Relaxed structures from a DFT study of BBB adsorbed on Si-terminated tetragonal WSi2(112)

They can include metastable forms and reference structures, such as a clean host or a free molecule. Learned potentials proposed many of the starting structures, and made any amorphous part.

A slab (B3Si60W24), relaxed in rev-vdW-DF2 with the first 48 atoms held:
87
Lattice="12.8777 0 0 -3.2607 9.6582 0 0 0 22.5" pbc="T T F"
Si 3.079 3.092 6
Si 9.518 3.092 6
Si -0.154 6.311 6
Si 6.285 6.311 6
Si 3.051 9.531 6
Si 9.49 9.531 6
Si 5.51 2.3 6.67
Si 11.949 2.3 6.67
Si 2.276 5.519 6.67
Si 8.715 5.519 6.67
Si -0.957 8.739 6.67
Si 5.482 8.739 6.67
W 1.479 1.485 7.322
W 7.918 1.485 7.322
W 4.685 4.705 7.322
W 11.124 4.705 7.322
W 1.451 7.924 7.322
W 7.89 7.924 7.322
Si 3.887 0.671 7.973
Si 10.326 0.671 7.973
Si 0.654 3.89 7.973
Si 7.093 3.89 7.973
Si 3.86 7.109 7.973
Si 10.299 7.109 7.973
Si 3.085 3.098 8.643
Si 9.524 3.098 8.643
Si -0.148 6.317 8.643
Si 6.29 6.317 8.643
Si 3.057 9.537 8.643
Si 9.496 9.537 8.643
W 5.493 2.283 9.294
W 11.932 2.283 9.294
W 2.26 5.503 9.294
W 8.699 5.503 9.294
W -0.973 8.722 9.294
W 5.465 8.722 9.294
Si 1.462 1.468 9.946
Si 7.901 1.468 9.946
Si 4.668 4.688 9.946
Si 11.107 4.688 9.946
Si 1.435 7.907 9.946
Si 7.874 7.907 9.946
Si 3.893 0.676 10.616
Si 10.332 0.676 10.616
Si 0.66 3.896 10.616
Si 7.099 3.896 10.616
Si 3.866 7.115 10.616
Si 10.304 7.115 10.616
W 9.518 3.085 11.248
W 3.081 3.091 11.274
W -0.155 6.314 11.32
W 6.291 6.302 11.294
W 3.044 9.521 11.284
W 9.486 9.554 11.284
Si 5.507 2.296 11.887
Si 11.926 2.291 11.896
Si 2.266 5.506 11.905
Si 8.709 5.506 11.931
Si 5.483 8.713 11.88
Si -0.968 8.735 11.951
Si 11.086 4.715 12.541
Si 7.884 1.438 12.735
Si 1.47 1.495 12.652
Si 4.685 4.669 12.746
Si 1.459 7.943 12.728
Si 7.885 7.89 12.787
W 10.33 7.14 13.142
W 3.902 0.716 13.193
W 10.351 0.688 13.188
W 0.639 3.894 13.205
W 7.162 3.9 13.206
W 3.89 7.125 13.194
Si 3.053 3.038 13.892
Si 9.54 3.024 13.86
Si 6.279 6.308 13.911
Si 3.014 9.505 13.905
Si 9.494 9.509 13.886
Si -0.005 6.239 13.956
Si 5.612 2.302 14.391
Si 2.518 5.37 14.435
Si 5.434 8.887 14.388
Si 11.945 2.288 14.479
B 11.218 4.2 14.62
Si 8.663 5.636 14.555
Si -1.067 8.996 14.589
B 10.766 5.741 15.119
B -1.291 7.151 15.16

A slab (B3Si60W24), relaxed in rev-vdW-DF2 with the first 48 atoms held:
87
Lattice="12.8777 0 0 -3.2607 9.6582 0 0 0 22.5" pbc="T T F"
Si 3.079 3.092 6
Si 9.518 3.092 6
Si -0.154 6.311 6
Si 6.285 6.311 6
Si 3.051 9.531 6
Si 9.49 9.531 6
Si 5.51 2.3 6.67
Si 11.949 2.3 6.67
Si 2.276 5.519 6.67
Si 8.715 5.519 6.67
Si -0.957 8.739 6.67
Si 5.482 8.739 6.67
W 1.479 1.485 7.322
W 7.918 1.485 7.322
W 4.685 4.705 7.322
W 11.124 4.705 7.322
W 1.451 7.924 7.322
W 7.89 7.924 7.322
Si 3.887 0.671 7.973
Si 10.326 0.671 7.973
Si 0.654 3.89 7.973
Si 7.093 3.89 7.973
Si 3.86 7.109 7.973
Si 10.299 7.109 7.973
Si 3.085 3.098 8.643
Si 9.524 3.098 8.643
Si -0.148 6.317 8.643
Si 6.29 6.317 8.643
Si 3.057 9.537 8.643
Si 9.496 9.537 8.643
W 5.493 2.283 9.294
W 11.932 2.283 9.294
W 2.26 5.503 9.294
W 8.699 5.503 9.294
W -0.973 8.722 9.294
W 5.465 8.722 9.294
Si 1.462 1.468 9.946
Si 7.901 1.468 9.946
Si 4.668 4.688 9.946
Si 11.107 4.688 9.946
Si 1.435 7.907 9.946
Si 7.874 7.907 9.946
Si 3.893 0.676 10.616
Si 10.332 0.676 10.616
Si 0.66 3.896 10.616
Si 7.099 3.896 10.616
Si 3.866 7.115 10.616
Si 10.304 7.115 10.616
W -0.154 6.305 11.248
W 3.075 3.116 11.284
W 9.511 3.083 11.284
W 6.287 6.311 11.275
W 3.05 9.534 11.32
W 9.496 9.521 11.295
Si 11.949 2.274 11.879
Si 2.254 5.512 11.896
Si 8.712 5.516 11.887
Si -0.963 8.726 11.931
Si 5.471 8.726 11.905
Si 5.5 2.296 11.951
Si 1.414 7.935 12.543
Si 7.926 1.504 12.726
Si 4.675 4.715 12.653
Si 11.09 4.658 12.734
Si 7.89 7.888 12.748
Si 1.474 1.451 12.786
W 3.918 0.702 13.142
W 10.356 0.688 13.193
W 0.678 3.909 13.189
W 7.109 3.935 13.192
W 3.845 7.114 13.205
W 10.368 7.12 13.206
Si 3.081 3.071 13.887
Si 9.482 3.066 13.905
Si -0.132 6.244 13.861
Si 6.259 6.256 13.893
Si 9.485 9.527 13.911
Si 3.2 9.457 13.956
Si 11.908 2.44 14.388
Si 8.826 5.513 14.391
Si 5.726 8.587 14.435
Si 2.271 5.509 14.48
Si 5.399 2.558 14.589
B 1.545 7.419 14.623
Si -1.009 8.854 14.554
B 1.09 8.962 15.12
B 5.174 0.713 15.159

A slab (B3Si60W24), relaxed in rev-vdW-DF2 with the first 48 atoms held:
87
Lattice="12.8777 0 0 -3.2607 9.6582 0 0 0 22.5" pbc="T T F"
Si 3.079 3.092 6
Si 9.518 3.092 6
Si -0.154 6.311 6
Si 6.285 6.311 6
Si 3.051 9.531 6
Si 9.49 9.531 6
Si 5.51 2.3 6.67
Si 11.949 2.3 6.67
Si 2.276 5.519 6.67
Si 8.715 5.519 6.67
Si -0.957 8.739 6.67
Si 5.482 8.739 6.67
W 1.479 1.485 7.322
W 7.918 1.485 7.322
W 4.685 4.705 7.322
W 11.124 4.705 7.322
W 1.451 7.924 7.322
W 7.89 7.924 7.322
Si 3.887 0.671 7.973
Si 10.326 0.671 7.973
Si 0.654 3.89 7.973
Si 7.093 3.89 7.973
Si 3.86 7.109 7.973
Si 10.299 7.109 7.973
Si 3.085 3.098 8.643
Si 9.524 3.098 8.643
Si -0.148 6.317 8.643
Si 6.29 6.317 8.643
Si 3.057 9.537 8.643
Si 9.496 9.537 8.643
W 5.493 2.283 9.294
W 11.932 2.283 9.294
W 2.26 5.503 9.294
W 8.699 5.503 9.294
W -0.973 8.722 9.294
W 5.465 8.722 9.294
Si 1.462 1.468 9.946
Si 7.901 1.468 9.946
Si 4.668 4.688 9.946
Si 11.107 4.688 9.946
Si 1.435 7.907 9.946
Si 7.874 7.907 9.946
Si 3.893 0.676 10.616
Si 10.332 0.676 10.616
Si 0.66 3.896 10.616
Si 7.099 3.896 10.616
Si 3.866 7.115 10.616
Si 10.304 7.115 10.616
W 3.062 3.093 11.274
W 9.521 3.096 11.292
W -0.154 6.316 11.288
W 6.286 6.317 11.29
W 3.053 9.517 11.262
W 9.496 9.522 11.339
Si 5.5 2.29 11.86
Si 11.948 2.304 11.891
Si 2.271 5.517 11.883
Si 8.682 5.517 11.906
Si 5.481 8.721 11.89
Si -0.977 8.727 11.96
Si 7.86 1.437 12.724
Si 1.504 1.497 12.746
Si 4.652 4.663 12.716
Si 11.098 4.729 12.694
Si 1.482 7.906 12.653
Si 7.849 7.936 12.673
W 7.097 3.878 13.14
W 3.95 0.702 13.165
W 10.347 0.715 13.183
W 0.665 3.962 13.186
W 3.914 7.136 13.199
W 10.269 7.153 13.238
Si 9.469 3.003 13.886
Si 3.065 3.066 13.896
Si 6.308 6.221 13.932
Si -0.189 6.313 13.916
Si 3 9.517 13.884
Si 12.722 0.093 13.968
Si 5.521 2.387 14.365
Si 11.919 2.478 14.411
Si 8.893 5.235 14.438
Si 2.431 5.479 14.395
Si 5.339 9.009 14.405
Si -0.518 8.662 14.558
B 8.07 7.051 14.714
B -2.31 8.618 15.228
B 9.205 7.919 15.366

A slab (B3Si60W24), relaxed in rev-vdW-DF2 with the first 48 atoms held:
87
Lattice="12.8777 0 0 -3.2607 9.6582 0 0 0 22.5" pbc="T T F"
Si 3.079 3.092 6
Si 9.518 3.092 6
Si -0.154 6.311 6
Si 6.285 6.311 6
Si 3.051 9.531 6
Si 9.49 9.531 6
Si 5.51 2.3 6.67
Si 11.949 2.3 6.67
Si 2.276 5.519 6.67
Si 8.715 5.519 6.67
Si -0.957 8.739 6.67
Si 5.482 8.739 6.67
W 1.479 1.485 7.322
W 7.918 1.485 7.322
W 4.685 4.705 7.322
W 11.124 4.705 7.322
W 1.451 7.924 7.322
W 7.89 7.924 7.322
Si 3.887 0.671 7.973
Si 10.326 0.671 7.973
Si 0.654 3.89 7.973
Si 7.093 3.89 7.973
Si 3.86 7.109 7.973
Si 10.299 7.109 7.973
Si 3.085 3.098 8.643
Si 9.524 3.098 8.643
Si -0.148 6.317 8.643
Si 6.29 6.317 8.643
Si 3.057 9.537 8.643
Si 9.496 9.537 8.643
W 5.493 2.283 9.294
W 11.932 2.283 9.294
W 2.26 5.503 9.294
W 8.699 5.503 9.294
W -0.973 8.722 9.294
W 5.465 8.722 9.294
Si 1.462 1.468 9.946
Si 7.901 1.468 9.946
Si 4.668 4.688 9.946
Si 11.107 4.688 9.946
Si 1.435 7.907 9.946
Si 7.874 7.907 9.946
Si 3.893 0.676 10.616
Si 10.332 0.676 10.616
Si 0.66 3.896 10.616
Si 7.099 3.896 10.616
Si 3.866 7.115 10.616
Si 10.304 7.115 10.616
W 3.084 3.096 11.29
W 9.513 3.089 11.282
W -0.167 6.316 11.285
W 6.294 6.294 11.295
W 3.046 9.517 11.336
W 9.489 9.533 11.28
Si 5.512 2.288 11.902
Si 11.938 2.294 11.879
Si 2.247 5.515 11.912
Si 8.711 5.515 11.886
Si -0.952 8.738 11.891
Si 5.471 8.733 11.955
Si 4.692 4.688 12.55
Si 1.451 1.49 12.74
Si 11.098 4.669 12.727
Si 1.41 7.925 12.731
Si 7.899 7.919 12.655
Si 7.89 1.419 12.796
W 3.912 7.089 13.099
W 10.35 0.689 13.199
W 3.913 0.751 13.216
W 0.684 3.927 13.196
W 7.129 3.915 13.183
W 10.308 7.153 13.19
Si 9.501 3.038 13.894
Si 3.096 3.237 13.925
Si -0.271 6.339 13.875
Si 6.279 6.26 13.941
Si 9.419 9.519 13.895
Si 2.948 9.434 14.106
Si 5.728 2.211 14.397
Si 11.991 2.381 14.372
Si 8.923 5.421 14.399
Si -1.105 9.05 14.399
B 4.263 5.199 14.507
Si 1.927 5.793 14.579
Si 5.769 8.574 14.587
B 3.937 8.089 15.23
B 3.597 6.462 15.383
